Relaxed surfaces of ZnSb3Ti2 (P42/nmc)

Miller indices refer to the conventional cell with roughly a = 3.8 Å, c = 16.6 Å. A slab's termination, or an adsorbate's site, needn't be the most stable one. Unless it was free, the lattice is the bulk crystal's, which may come from another functional.

A (001) slab (6 Sb, 4 Ti and 2 Zn atoms, net moment 0.7 μB), relaxed in r2SCAN:
12
Lattice="3.827 0 0 0 3.827 0 0 0 29.267" pbc="T T F"
Sb 0 1.913 7.496
Ti 1.913 0 8.312
Zn 0 0 10.486
Sb 1.913 1.913 10.515
Ti 0 1.913 12.671
Sb 1.913 0 13.592
Sb 0 1.913 15.675
Ti 1.913 0 16.596
Sb 0 0 18.751
Zn 1.913 1.913 18.781
Ti 0 1.913 20.955
Sb 1.913 0 21.771

A (001) slab with H added as an adsorbate (1 H, 24 Sb, 16 Ti and 8 Zn atoms, net moment 1.3 μB), relaxed in r2SCAN with the first 24 atoms held:
49
Lattice="7.6539 0 0 0 7.6539 0 0 0 29.267" pbc="T T F"
Sb 0 1.913 6.245
Sb 3.827 1.913 6.245
Sb 0 5.74 6.245
Sb 3.827 5.74 6.245
Ti 1.913 0 7.061
Ti 5.74 0 7.061
Ti 1.913 3.827 7.061
Ti 5.74 3.827 7.061
Zn 0 0 9.235
Zn 3.827 0 9.235
Zn 0 3.827 9.235
Zn 3.827 3.827 9.235
Sb 1.913 1.913 9.265
Sb 5.74 1.913 9.265
Sb 1.913 5.74 9.265
Sb 5.74 5.74 9.265
Ti 0 1.913 11.421
Ti 3.827 1.913 11.421
Ti 0 5.74 11.421
Ti 3.827 5.74 11.421
Sb 1.913 0 12.342
Sb 5.74 0 12.342
Sb 1.913 3.827 12.342
Sb 5.74 3.827 12.342
Sb 3.84 1.913 14.396
Sb 7.641 1.913 14.396
Sb 3.838 5.74 14.421
Sb 7.643 5.74 14.421
Ti 1.913 3.833 15.333
Ti 1.913 7.648 15.333
Ti 5.74 3.832 15.377
Ti 5.74 7.649 15.377
Zn 1.913 1.913 17.298
Sb 0.014 3.832 17.521
Sb 3.813 3.832 17.521
Zn 1.913 5.74 17.517
Sb 0.014 7.649 17.521
Sb 3.813 7.649 17.521
Zn 5.74 1.913 17.584
Zn 5.74 5.74 17.595
H 1.913 1.913 19.027
Ti 0.168 1.913 19.725
Ti 3.659 1.913 19.725
Ti 3.835 5.74 19.754
Ti 7.646 5.74 19.754
Sb 5.74 0.077 20.442
Sb 5.74 3.75 20.442
Sb 1.913 3.937 20.828
Sb 1.913 7.544 20.828

A (001) slab with CH3 added as an adsorbate (1 C, 3 H, 24 Sb, 16 Ti and 8 Zn atoms, net moment 2.2 μB), relaxed in r2SCAN with the first 24 atoms held:
52
Lattice="7.6539 0 0 0 7.6539 0 0 0 29.267" pbc="T T F"
Sb 0 1.913 6.245
Sb 3.827 1.913 6.245
Sb 0 5.74 6.245
Sb 3.827 5.74 6.245
Ti 1.913 0 7.061
Ti 5.74 0 7.061
Ti 1.913 3.827 7.061
Ti 5.74 3.827 7.061
Zn 0 0 9.235
Zn 3.827 0 9.235
Zn 0 3.827 9.235
Zn 3.827 3.827 9.235
Sb 1.913 1.913 9.265
Sb 5.74 1.913 9.265
Sb 1.913 5.74 9.265
Sb 5.74 5.74 9.265
Ti 0 1.913 11.421
Ti 3.827 1.913 11.421
Ti 0 5.74 11.421
Ti 3.827 5.74 11.421
Sb 1.913 0 12.342
Sb 5.74 0 12.342
Sb 1.913 3.827 12.342
Sb 5.74 3.827 12.342
Sb 3.83 1.91 14.419
Sb 7.651 1.91 14.418
Sb 3.832 5.744 14.418
Sb 7.649 5.744 14.417
Ti 1.914 3.828 15.339
Ti 5.741 3.826 15.334
Ti 1.914 7.653 15.337
Ti 5.741 0 15.37
Sb 0.03 0 17.53
Sb 3.798 0 17.53
Zn 1.914 1.935 17.534
Zn 5.741 1.899 17.543
Sb 3.841 3.827 17.486
Sb 7.641 3.827 17.486
Zn 1.914 5.718 17.537
Zn 5.741 5.754 17.54
Ti 0.005 1.921 19.706
Ti 3.823 1.923 19.707
Ti 3.832 5.73 19.709
Ti 7.65 5.732 19.709
Sb 5.742 0.003 20.549
Sb 1.913 3.829 20.481
Sb 5.741 3.822 20.487
Sb 1.916 7.647 20.758
C 1.918 0.004 22.939
H 2.913 0.276 23.283
H 1.189 0.733 23.284
H 1.655 6.665 23.297
